Relaxed surfaces of RuZnMg3Ir6P6 (R-3m)

Miller indices refer to the conventional cell with roughly a = 11.0 Å, c = 6.8 Å. A slab's termination, or an adsorbate's site, needn't be the most stable one. Unless it was free, the lattice is the bulk crystal's, which may come from another functional.

A (21-31) slab with O added as an adsorbate (36 Ir, 18 Mg, 1 O, 36 P, 6 Ru and 6 Zn atoms), relaxed in RPBE with the first 66 atoms held:
103
Lattice="11.2729 0 0 -0.0486 13.7567 0 0 0 24.1544" pbc="T T F"
Zn 2.251 12.81 6.032
Mg 8.605 5.691 6.067
P 10.946 11.985 6.137
P 0.116 5.274 6.355
P 7.507 3.176 6.644
P 3.715 10.057 6.703
P 3.762 3.192 6.79
P 7.456 10.018 6.763
Ir 1.43 10.437 6.845
Ir 1.49 3.402 6.975
Ir 9.822 3.451 7.01
Ir 9.737 10.207 7.039
Mg 0.117 1.052 7.102
Mg 0.024 7.951 7.103
Ir 3.041 1.082 7.373
Ir 8.243 7.942 7.445
Mg 5.697 1.345 7.479
Mg 5.558 8.194 7.529
Ir 8.433 1.218 7.6
Ir 2.857 8.128 7.65
Ru 5.602 4.456 7.826
Ru 5.59 11.295 7.811
Ir 9.966 12.711 8.197
Ir 1.43 5.767 8.425
Ir 9.957 5.822 8.395
P 3.835 6.046 8.548
P 3.884 12.933 8.498
P 7.361 12.926 8.499
P 7.349 6.025 8.611
Ir 1.465 12.626 8.562
P 0.031 3.687 8.807
P 0.037 10.628 8.758
Zn 8.274 3.488 9.169
Zn 8.28 10.37 9.192
Mg 2.779 3.429 9.323
Mg 2.843 10.368 9.292
P 9.566 0.823 9.701
P 5.59 3.127 9.697
P 9.529 7.721 9.725
P 5.603 10.03 9.724
P 1.764 7.714 9.794
P 1.789 0.785 9.913
Ir 4.199 1.099 9.961
Ir 7.038 1.093 9.992
Ir 7.094 8.071 9.98
Ir 4.246 7.988 10.071
Ir 8.529 12.54 10.592
Ir 8.48 5.672 10.748
Ru 0.016 2.269 10.837
Mg 0.012 5.719 10.827
Mg 5.649 5.719 10.827
Ru 0.008 9.169 10.817
Mg -0.012 12.597 10.827
Mg 5.624 12.597 10.827
Ir 2.818 5.765 10.906
Ir 2.719 12.654 11.062
Ir 7.052 3.449 11.584
Ir 4.203 3.367 11.674
Ir 4.259 10.345 11.662
Ir 7.098 10.339 11.694
P 9.508 10.653 11.741
P 5.694 1.408 11.93
P 1.768 3.716 11.929
P 9.533 3.724 11.86
P 5.707 8.31 11.958
P 1.731 10.614 11.954
Mg 8.501 7.995 12.34
Mg 8.457 1.071 12.363
Zn 3.011 1.07 12.46
Zn 3.041 7.939 12.493
P -0.01 7.781 12.838
P 11.249 0.829 12.905
P 3.925 5.413 13.081
P 7.451 5.383 13.104
P 3.886 12.272 13.15
P 7.368 12.271 13.143
Ir 9.796 12.57 13.092
Ir 1.353 5.635 13.231
Ir 9.857 5.652 13.245
Ir 1.287 12.474 13.474
Ru 5.706 0.141 13.841
Ru 5.689 6.99 13.834
Ir 8.44 3.302 14.007
Mg 5.733 3.239 14.123
Ir 2.86 10.211 14.054
Ir 3.037 3.478 14.197
Mg 5.593 10.111 14.172
Ir 8.261 10.362 14.275
Ir 1.543 1.229 14.616
Mg 11.189 10.378 14.588
Ir 1.498 7.962 14.671
Ir 9.772 8.047 14.706
Ir 9.86 0.996 14.822
Mg 11.249 3.513 14.849
P 3.833 1.409 14.891
P 7.507 8.266 14.877
P 7.574 1.376 14.95
P 3.788 8.243 14.999
P 11.185 6.249 15.121
P 0.298 13.201 15.52
Zn 8.982 12.388 15.622
Mg 2.34 5.493 15.789
O 0.276 5.193 16.29

A (21-31) slab with O added as an adsorbate (36 Ir, 18 Mg, 1 O, 36 P, 6 Ru and 6 Zn atoms), relaxed in RPBE with the first 66 atoms held:
103
Lattice="11.2729 0 0 -0.0486 13.7567 0 0 0 24.1544" pbc="T T F"
Zn 2.251 12.81 6.032
Mg 8.605 5.691 6.067
P 10.946 11.985 6.137
P 0.116 5.274 6.355
P 7.507 3.176 6.644
P 3.715 10.057 6.703
P 3.762 3.192 6.79
P 7.456 10.018 6.763
Ir 1.43 10.437 6.845
Ir 1.49 3.402 6.975
Ir 9.822 3.451 7.01
Ir 9.737 10.207 7.039
Mg 0.117 1.052 7.102
Mg 0.024 7.951 7.103
Ir 3.041 1.082 7.373
Ir 8.243 7.942 7.445
Mg 5.697 1.345 7.479
Mg 5.558 8.194 7.529
Ir 8.433 1.218 7.6
Ir 2.857 8.128 7.65
Ru 5.602 4.456 7.826
Ru 5.59 11.295 7.811
Ir 9.966 12.711 8.197
Ir 1.43 5.767 8.425
Ir 9.957 5.822 8.395
P 3.835 6.046 8.548
P 3.884 12.933 8.498
P 7.361 12.926 8.499
P 7.349 6.025 8.611
Ir 1.465 12.626 8.562
P 0.031 3.687 8.807
P 0.037 10.628 8.758
Zn 8.274 3.488 9.169
Zn 8.28 10.37 9.192
Mg 2.779 3.429 9.323
Mg 2.843 10.368 9.292
P 9.566 0.823 9.701
P 5.59 3.127 9.697
P 9.529 7.721 9.725
P 5.603 10.03 9.724
P 1.764 7.714 9.794
P 1.789 0.785 9.913
Ir 4.199 1.099 9.961
Ir 7.038 1.093 9.992
Ir 7.094 8.071 9.98
Ir 4.246 7.988 10.071
Ir 8.529 12.54 10.592
Ir 8.48 5.672 10.748
Ru 0.016 2.269 10.837
Mg 0.012 5.719 10.827
Mg 5.649 5.719 10.827
Ru 0.008 9.169 10.817
Mg -0.012 12.597 10.827
Mg 5.624 12.597 10.827
Ir 2.818 5.765 10.906
Ir 2.719 12.654 11.062
Ir 7.052 3.449 11.584
Ir 4.203 3.367 11.674
Ir 4.259 10.345 11.662
Ir 7.098 10.339 11.694
P 9.508 10.653 11.741
P 5.694 1.408 11.93
P 1.768 3.716 11.929
P 9.533 3.724 11.86
P 5.707 8.31 11.958
P 1.731 10.614 11.954
Mg 8.52 8.026 12.323
Mg 8.457 1.078 12.364
Zn 3.022 1.064 12.47
Zn 2.966 7.979 12.577
P -0.018 7.761 12.81
P 11.267 0.796 12.892
P 3.97 5.424 13.011
P 7.488 5.425 13.036
Ir 9.781 12.572 13.097
Ir 9.884 5.683 13.221
P 3.882 12.273 13.165
P 7.356 12.265 13.157
Ir 1.372 5.68 13.276
Ir 1.299 12.497 13.463
Ru 5.71 0.158 13.846
Ru 5.819 6.892 13.808
Ir 8.43 3.347 14.009
Mg 5.734 3.263 14.12
Ir 2.856 10.208 14.091
Ir 3.05 3.53 14.202
Mg 5.57 10.072 14.18
Ir 8.229 10.374 14.298
Ir 1.56 1.256 14.614
Mg 0.015 3.517 14.578
Mg 11.111 10.442 14.552
Ir 9.791 8.048 14.674
Ir 1.334 8.057 14.744
Ir 9.866 1.028 14.795
P 7.546 8.233 14.848
P 7.579 1.404 14.942
P 3.836 1.458 14.893
P 11.152 6.13 15.299
Mg 2.982 5.94 15.49
P 0.288 13.245 15.509
Zn 8.96 12.422 15.621
O 4.388 7.446 15.685
P 3.274 8.654 15.701

A (21-31) slab with CO added as an adsorbate (1 C, 36 Ir, 18 Mg, 1 O, 36 P, 6 Ru and 6 Zn atoms), relaxed in RPBE with the first 66 atoms held:
104
Lattice="11.2729 0 0 -0.0486 13.7567 0 0 0 24.1544" pbc="T T F"
Zn 2.251 12.81 6.032
Mg 8.605 5.691 6.067
P 10.946 11.985 6.137
P 0.116 5.274 6.355
P 7.507 3.176 6.644
P 3.715 10.057 6.703
P 3.762 3.192 6.79
P 7.456 10.018 6.763
Ir 1.43 10.437 6.845
Ir 1.49 3.402 6.975
Ir 9.822 3.451 7.01
Ir 9.737 10.207 7.039
Mg 0.117 1.052 7.102
Mg 0.024 7.951 7.103
Ir 3.041 1.082 7.373
Ir 8.243 7.942 7.445
Mg 5.697 1.345 7.479
Mg 5.558 8.194 7.529
Ir 8.433 1.218 7.6
Ir 2.857 8.128 7.65
Ru 5.602 4.456 7.826
Ru 5.59 11.295 7.811
Ir 9.966 12.711 8.197
Ir 1.43 5.767 8.425
Ir 9.957 5.822 8.395
P 3.835 6.046 8.548
P 3.884 12.933 8.498
P 7.361 12.926 8.499
P 7.349 6.025 8.611
Ir 1.465 12.626 8.562
P 0.031 3.687 8.807
P 0.037 10.628 8.758
Zn 8.274 3.488 9.169
Zn 8.28 10.37 9.192
Mg 2.779 3.429 9.323
Mg 2.843 10.368 9.292
P 9.566 0.823 9.701
P 5.59 3.127 9.697
P 9.529 7.721 9.725
P 5.603 10.03 9.724
P 1.764 7.714 9.794
P 1.789 0.785 9.913
Ir 4.199 1.099 9.961
Ir 7.038 1.093 9.992
Ir 7.094 8.071 9.98
Ir 4.246 7.988 10.071
Ir 8.529 12.54 10.592
Ir 8.48 5.672 10.748
Ru 0.016 2.269 10.837
Mg 0.012 5.719 10.827
Mg 5.649 5.719 10.827
Ru 0.008 9.169 10.817
Mg -0.012 12.597 10.827
Mg 5.624 12.597 10.827
Ir 2.818 5.765 10.906
Ir 2.719 12.654 11.062
Ir 7.052 3.449 11.584
Ir 4.203 3.367 11.674
Ir 4.259 10.345 11.662
Ir 7.098 10.339 11.694
P 9.508 10.653 11.741
P 5.694 1.408 11.93
P 1.768 3.716 11.929
P 9.533 3.724 11.86
P 5.707 8.31 11.958
P 1.731 10.614 11.954
Mg 8.527 8.006 12.326
Mg 8.456 1.066 12.364
Zn 2.958 8.028 12.417
Zn 3.003 1.076 12.456
P 0.006 7.767 12.836
P 0.002 0.812 12.888
P 3.945 5.413 13.038
P 7.48 5.394 13.104
P 3.958 12.301 13.102
Ir 9.789 12.563 13.094
Ir 9.889 5.67 13.228
P 7.374 12.262 13.164
Ir 1.362 5.627 13.252
Ir 1.261 12.456 13.425
Ru 5.716 0.145 13.83
Ru 5.705 6.974 13.816
Ir 8.448 3.319 14.001
Mg 5.739 3.252 14.124
Ir 3.046 3.486 14.201
Mg 5.66 10.079 14.19
Ir 8.282 10.36 14.284
Ir 3.028 10.461 14.366
Mg 0.017 3.485 14.521
Ir 1.561 1.21 14.619
Ir 1.534 8.015 14.592
Mg 11.203 10.382 14.573
Ir 9.837 8.049 14.67
Ir 9.872 1.006 14.797
P 3.844 1.413 14.883
P 3.82 8.153 14.873
P 7.559 8.244 14.854
P 7.591 1.394 14.956
P 11.235 6.221 15.279
P 0.276 13.2 15.499
Mg 2.684 5.729 15.602
Zn 9.002 12.394 15.629
C 3.011 10.97 16.145
O 3.054 11.291 17.266

A (21-31) slab with CO added as an adsorbate (1 C, 36 Ir, 18 Mg, 1 O, 36 P, 6 Ru and 6 Zn atoms), relaxed in RPBE with the first 66 atoms held:
104
Lattice="11.2729 0 0 -0.0486 13.7567 0 0 0 24.1544" pbc="T T F"
Zn 2.251 12.81 6.032
Mg 8.605 5.691 6.067
P 10.946 11.985 6.137
P 0.116 5.274 6.355
P 7.507 3.176 6.644
P 3.715 10.057 6.703
P 3.762 3.192 6.79
P 7.456 10.018 6.763
Ir 1.43 10.437 6.845
Ir 1.49 3.402 6.975
Ir 9.822 3.451 7.01
Ir 9.737 10.207 7.039
Mg 0.117 1.052 7.102
Mg 0.024 7.951 7.103
Ir 3.041 1.082 7.373
Ir 8.243 7.942 7.445
Mg 5.697 1.345 7.479
Mg 5.558 8.194 7.529
Ir 8.433 1.218 7.6
Ir 2.857 8.128 7.65
Ru 5.602 4.456 7.826
Ru 5.59 11.295 7.811
Ir 9.966 12.711 8.197
Ir 1.43 5.767 8.425
Ir 9.957 5.822 8.395
P 3.835 6.046 8.548
P 3.884 12.933 8.498
P 7.361 12.926 8.499
P 7.349 6.025 8.611
Ir 1.465 12.626 8.562
P 0.031 3.687 8.807
P 0.037 10.628 8.758
Zn 8.274 3.488 9.169
Zn 8.28 10.37 9.192
Mg 2.779 3.429 9.323
Mg 2.843 10.368 9.292
P 9.566 0.823 9.701
P 5.59 3.127 9.697
P 9.529 7.721 9.725
P 5.603 10.03 9.724
P 1.764 7.714 9.794
P 1.789 0.785 9.913
Ir 4.199 1.099 9.961
Ir 7.038 1.093 9.992
Ir 7.094 8.071 9.98
Ir 4.246 7.988 10.071
Ir 8.529 12.54 10.592
Ir 8.48 5.672 10.748
Ru 0.016 2.269 10.837
Mg 0.012 5.719 10.827
Mg 5.649 5.719 10.827
Ru 0.008 9.169 10.817
Mg -0.012 12.597 10.827
Mg 5.624 12.597 10.827
Ir 2.818 5.765 10.906
Ir 2.719 12.654 11.062
Ir 7.052 3.449 11.584
Ir 4.203 3.367 11.674
Ir 4.259 10.345 11.662
Ir 7.098 10.339 11.694
P 9.508 10.653 11.741
P 5.694 1.408 11.93
P 1.768 3.716 11.929
P 9.533 3.724 11.86
P 5.707 8.31 11.958
P 1.731 10.614 11.954
Mg 8.548 8.019 12.335
Mg 8.452 1.066 12.362
Zn 3.012 1.059 12.471
Zn 2.96 7.978 12.464
P 11.246 0.816 12.9
P 0.006 7.737 12.855
P 3.898 5.39 13.067
P 7.489 5.36 13.132
P 3.893 12.277 13.143
P 7.365 12.269 13.141
Ir 9.788 12.563 13.095
Ir 9.875 5.667 13.243
Ir 1.357 5.63 13.275
Ir 1.275 12.466 13.461
Ru 5.703 0.125 13.833
Ir 8.436 3.291 14.003
Ir 2.868 10.237 14.043
Mg 5.711 3.187 14.106
Ru 5.695 6.897 14.079
Ir 2.981 3.423 14.151
Mg 5.611 10.118 14.167
Ir 8.268 10.36 14.274
Mg -0.007 3.466 14.546
Ir 1.532 1.18 14.636
Mg 11.188 10.371 14.553
Ir 1.492 7.965 14.683
Ir 9.831 8.026 14.699
Ir 9.85 0.985 14.817
P 3.818 1.393 14.91
P 7.594 8.284 14.949
P 7.567 1.372 14.953
P 3.736 8.361 15.079
P 11.196 6.142 15.319
P 0.262 13.157 15.518
Zn 8.986 12.38 15.626
Mg 2.656 5.64 15.665
C 5.347 6.077 15.695
O 4.804 5.617 16.656

A (21-31) slab (36 Ir, 18 Mg, 36 P, 6 Ru and 6 Zn atoms), relaxed in RPBE with the first 66 atoms held:
102
Lattice="11.2729 0 0 -0.0486 13.7567 0 0 0 24.1544" pbc="T T F"
Zn 2.251 12.81 6.032
Mg 8.605 5.691 6.067
P 10.946 11.985 6.137
P 0.116 5.274 6.355
P 7.507 3.176 6.644
P 3.715 10.057 6.703
P 3.762 3.192 6.79
P 7.456 10.018 6.763
Ir 1.43 10.437 6.845
Ir 1.49 3.402 6.975
Ir 9.822 3.451 7.01
Ir 9.737 10.207 7.039
Mg 0.117 1.052 7.102
Mg 0.024 7.951 7.103
Ir 3.041 1.082 7.373
Ir 8.243 7.942 7.445
Mg 5.697 1.345 7.479
Mg 5.558 8.194 7.529
Ir 8.433 1.218 7.6
Ir 2.857 8.128 7.65
Ru 5.602 4.456 7.826
Ru 5.59 11.295 7.811
Ir 9.966 12.711 8.197
Ir 1.43 5.767 8.425
Ir 9.957 5.822 8.395
P 3.835 6.046 8.548
P 3.884 12.933 8.498
P 7.361 12.926 8.499
P 7.349 6.025 8.611
Ir 1.465 12.626 8.562
P 0.031 3.687 8.807
P 0.037 10.628 8.758
Zn 8.274 3.488 9.169
Zn 8.28 10.37 9.192
Mg 2.779 3.429 9.323
Mg 2.843 10.368 9.292
P 9.566 0.823 9.701
P 5.59 3.127 9.697
P 9.529 7.721 9.725
P 5.603 10.03 9.724
P 1.764 7.714 9.794
P 1.789 0.785 9.913
Ir 4.199 1.099 9.961
Ir 7.038 1.093 9.992
Ir 7.094 8.071 9.98
Ir 4.246 7.988 10.071
Ir 8.529 12.54 10.592
Ir 8.48 5.672 10.748
Ru 0.016 2.269 10.837
Mg 0.012 5.719 10.827
Mg 5.649 5.719 10.827
Ru 0.008 9.169 10.817
Mg -0.012 12.597 10.827
Mg 5.624 12.597 10.827
Ir 2.818 5.765 10.906
Ir 2.719 12.654 11.062
Ir 7.052 3.449 11.584
Ir 4.203 3.367 11.674
Ir 4.259 10.345 11.662
Ir 7.098 10.339 11.694
P 9.508 10.653 11.741
P 5.694 1.408 11.93
P 1.768 3.716 11.929
P 9.533 3.724 11.86
P 5.707 8.31 11.958
P 1.731 10.614 11.954
Mg 8.516 8.007 12.332
Mg 8.453 1.069 12.364
Zn 3.02 1.067 12.464
Zn 3.025 7.945 12.487
P -0.008 7.75 12.847
P 11.259 0.81 12.895
P 3.949 5.411 13.046
P 7.462 5.391 13.108
Ir 9.784 12.566 13.093
Ir 9.869 5.67 13.229
P 3.885 12.267 13.157
P 7.363 12.263 13.157
Ir 1.342 5.616 13.259
Ir 1.28 12.481 13.456
Ru 5.707 0.144 13.843
Ru 5.695 6.984 13.828
Ir 8.44 3.31 14.005
Mg 5.738 3.24 14.126
Ir 2.865 10.219 14.055
Ir 3.052 3.494 14.21
Mg 5.597 10.097 14.174
Ir 8.254 10.356 14.282
Mg 0.001 3.485 14.547
Ir 1.557 1.227 14.614
Ir 1.476 7.987 14.643
Mg 11.181 10.384 14.556
Ir 9.807 8.035 14.679
Ir 9.864 0.997 14.808
P 3.838 1.416 14.893
P 7.535 8.245 14.865
P 7.581 1.38 14.954
P 3.79 8.258 15.007
P 11.181 6.162 15.3
P 0.299 13.208 15.519
Mg 2.681 5.743 15.593
Zn 8.996 12.382 15.625

A (10-10) slab with O added as an adsorbate (18 Ir, 9 Mg, 1 O, 18 P, 3 Ru and 3 Zn atoms), relaxed in RPBE with the first 33 atoms held:
52
Lattice="6.9181 0 0 0 11.2242 0 0 0 24.1405" pbc="T T F"
Mg 3.454 2.636 6.071
P 2.951 11.131 6.314
P 0.876 3.791 6.748
P 0.915 7.481 6.728
Ir 1.137 1.503 6.919
Ir 1.104 9.767 6.976
Mg 5.675 0.012 7.063
Ir 5.706 3.046 7.447
Zn 5.863 5.635 7.409
Ir 5.802 8.205 7.569
Ru 2.165 5.606 7.828
Ir 3.546 9.813 8.297
Ir 3.504 1.328 8.445
P 3.744 7.387 8.539
P 3.741 3.877 8.623
P 1.401 0.034 8.752
Mg 1.164 2.806 9.284
Mg 1.165 8.414 9.272
P 5.452 1.764 9.728
P 0.853 5.615 9.698
P 5.435 9.486 9.74
Ir 5.767 4.219 9.971
Ir 5.713 7.018 10.035
Ru 0 0.021 10.82
Ir 3.459 2.792 10.82
Mg 3.459 5.65 10.82
Ir 3.459 8.556 10.82
Zn 3.459 11.219 10.82
Ir 1.205 7.018 11.606
Ir 1.151 4.219 11.669
P 1.466 1.764 11.912
P 6.065 5.615 11.943
P 1.483 9.486 11.901
Mg 5.748 2.811 12.357
Mg 5.745 8.406 12.381
P 5.574 0.019 12.889
P 3.181 3.861 13.045
P 3.176 7.384 13.092
Ir 3.424 1.335 13.182
Ir 3.367 9.82 13.333
Ru 4.757 5.607 13.818
Ir 1.118 8.215 14.067
Ir 1.194 3.038 14.183
Zn 1.056 5.631 14.223
Ir 5.762 1.511 14.745
Ir 5.83 9.746 14.709
P 6.026 3.786 14.895
P 6.02 7.459 14.92
Mg 1.266 11.214 14.92
P 4.024 11.152 15.145
Mg 3.258 2.383 15.74
O 2.963 0.348 16.296
